Relaxed structures from a DFT study of one Cr atom on free-standing pristine monolayer 1T-ZrS2

They can include metastable forms and reference structures, such as a clean host or a free molecule. Learned potentials proposed many of the starting structures, and made any amorphous part.

A slab (CrS32Zr16, net moment 2 μB), relaxed in r2SCAN+rVV10:
49
Lattice="14.7135 0 0 -7.3568 12.7423 0 0 0 17" pbc="T T F"
S 8.273 8.969 6.444
S -4.551 12.243 6.443
S 6.386 12.242 6.44
S 0.917 2.652 6.518
S -0.931 5.837 6.549
S 2.766 5.836 6.549
S -2.764 9.029 6.518
S 0.917 9.037 6.548
S 4.599 9.028 6.518
S 4.63 2.663 6.556
S 8.274 2.656 6.585
S 11.918 2.663 6.555
S 6.446 5.809 6.556
S 10.102 5.809 6.555
S -0.9 12.239 6.554
S 2.734 12.24 6.554
Zr 8.274 11.15 7.666
Zr 2.783 1.616 7.943
Zr 13.766 1.617 7.942
Zr 6.428 7.93 7.944
Zr 10.121 7.931 7.944
Zr -2.727 11.162 7.944
Zr 4.564 11.162 7.942
Zr 6.441 1.597 8.039
Zr 10.107 1.597 8.039
Zr -2.757 4.782 8.005
Zr 0.917 4.779 7.976
Zr 4.591 4.782 8.006
Zr 8.275 4.773 8.04
Zr -0.923 7.966 7.977
Zr 2.758 7.967 7.977
Zr 0.917 11.146 8.003
S 0.917 0.5 9.375
S 4.559 0.51 9.434
S 11.99 0.51 9.434
S -0.916 3.704 9.422
S 2.751 3.704 9.423
S -2.769 6.914 9.422
S 0.918 6.903 9.428
S 4.605 6.914 9.423
S 8.274 6.946 9.435
S -4.627 10.105 9.375
S -0.935 10.09 9.422
S 2.771 10.091 9.422
S 6.462 10.106 9.375
S 8.275 0.52 9.469
S 6.426 3.722 9.471
S 10.123 3.722 9.47
Cr 8.275 11.15 10.56

A slab (CrS32Zr16, net moment 2 μB), relaxed in r2SCAN+rVV10:
49
Lattice="14.7135 0 0 -7.3568 12.7423 0 0 0 17" pbc="T T F"
S 4.607 2.61 6.648
S 11.937 2.599 6.64
S -0.934 5.801 6.625
S 2.767 5.805 6.639
S -4.6 12.162 6.622
S 2.756 12.166 6.648
S 6.419 12.165 6.627
S 0.907 2.598 6.677
S 8.271 2.622 6.667
S 6.442 5.799 6.655
S 10.097 5.797 6.656
S -2.767 8.98 6.662
S 0.913 8.975 6.659
S 4.601 8.977 6.665
S 8.268 8.964 6.659
S -0.93 12.167 6.656
Zr 2.799 1.526 8.043
Zr 0.917 4.783 8.017
Zr 6.449 1.546 8.096
Zr 13.756 1.528 8.076
Zr 10.113 1.554 8.088
Zr 8.287 4.734 8.13
Zr 11.93 4.747 8.065
Zr 4.641 4.762 8.073
Zr -0.931 7.93 8.108
Zr 2.759 7.937 8.101
Zr 6.44 7.938 8.124
Zr 10.118 7.929 8.12
Zr -2.764 11.094 8.106
Zr 0.92 11.112 8.081
Zr 4.603 11.103 8.09
Zr 8.272 11.093 8.057
S 4.588 0.498 9.538
S 8.276 0.485 9.535
S 11.958 0.493 9.545
S 6.427 3.675 9.546
S 0.92 6.842 9.531
S -2.756 6.856 9.541
S 4.592 6.854 9.54
S -0.919 10.047 9.545
S 2.756 10.048 9.538
S -4.602 10.052 9.545
S 0.928 0.429 9.573
S -0.961 3.715 9.576
S 2.79 3.7 9.574
S 10.125 3.673 9.553
S 8.277 6.864 9.558
S 6.44 10.055 9.551
Cr 0.909 2.604 10.378

A slab (CrS32Zr16, net moment 2 μB), relaxed in r2SCAN+rVV10:
49
Lattice="14.7135 0 0 -7.3568 12.7423 0 0 0 17" pbc="T T F"
S 0.929 2.659 6.626
S 11.944 2.663 6.645
S -2.757 9.025 6.645
S 4.599 9.015 6.627
S 8.295 9.018 6.631
S -4.582 12.199 6.631
S 2.746 12.216 6.645
S 4.615 2.656 6.658
S 8.269 2.659 6.657
S -0.915 5.832 6.657
S 2.763 5.838 6.661
S 6.445 5.825 6.658
S 10.109 5.833 6.665
S 0.929 9.026 6.657
S -0.916 12.221 6.665
S 6.449 12.204 6.674
Zr -0.922 1.644 8.027
Zr 4.552 11.126 8.027
Zr 2.772 1.596 8.066
Zr 6.416 1.592 8.125
Zr 10.065 1.622 8.076
Zr -2.764 4.798 8.1
Zr 0.932 4.785 8.111
Zr 4.591 4.783 8.119
Zr 8.266 4.796 8.125
Zr 2.759 7.95 8.11
Zr -0.925 7.967 8.075
Zr 6.44 7.951 8.066
Zr 10.106 7.964 8.084
Zr -6.405 11.131 8.078
Zr 0.9 11.144 8.1
Zr -2.763 11.157 8.084
S 8.281 0.532 9.543
S -0.925 3.701 9.535
S 2.752 3.714 9.544
S 10.117 3.712 9.543
S -2.758 6.907 9.534
S 0.913 6.906 9.543
S 4.597 6.909 9.544
S -4.605 10.091 9.545
S -0.924 10.084 9.534
S 2.769 10.1 9.535
S 4.586 0.528 9.552
S 0.96 0.574 9.578
S 11.916 0.553 9.574
S 6.432 3.72 9.559
S 8.273 6.913 9.552
S 6.42 10.031 9.578
Cr 6.447 12.206 10.374

A slab (CrS32Zr16, net moment 2 μB), relaxed in r2SCAN+rVV10:
49
Lattice="14.7135 0 0 -7.3568 12.7423 0 0 0 17" pbc="T T F"
Cr -0.894 1.576 6.433
S -2.74 8.997 7.526
S 0.953 8.997 7.527
S -0.894 12.195 7.516
S 0.914 2.614 7.622
S 4.607 2.636 7.572
S 8.32 2.635 7.572
S 12.012 2.614 7.623
S -0.894 5.776 7.584
S 2.774 5.799 7.569
S 6.463 5.818 7.588
S 10.152 5.799 7.569
S 4.637 9.013 7.573
S 8.289 9.013 7.573
S -4.603 12.205 7.575
S 2.816 12.205 7.576
S 6.463 12.229 7.613
Zr 2.825 1.557 9.04
Zr 6.463 1.566 8.987
Zr 10.102 1.558 9.042
Zr 4.632 4.756 9.034
Zr 8.294 4.757 9.034
Zr -4.575 7.94 8.99
Zr -0.894 7.948 8.958
Zr 2.788 7.94 8.99
Zr 6.463 7.936 9.039
Zr -6.382 11.094 9.042
Zr -2.724 11.12 8.965
Zr 0.937 11.12 8.965
Zr 4.596 11.094 9.044
Zr -2.748 4.793 9.058
Zr 0.961 4.793 9.058
Zr -0.893 1.567 9.364
S 4.644 0.481 10.445
S 8.283 0.481 10.444
S -2.723 6.906 10.446
S 0.937 6.906 10.447
S -0.893 10.054 10.406
S 1.006 0.468 10.545
S 11.922 0.469 10.548
S 2.782 3.679 10.465
S 6.464 3.672 10.469
S 10.146 3.679 10.465
S 4.613 6.878 10.459
S 8.314 6.878 10.46
S -4.545 10.05 10.458
S 2.758 10.05 10.458
S 6.464 10.062 10.463
S -0.893 3.75 10.567
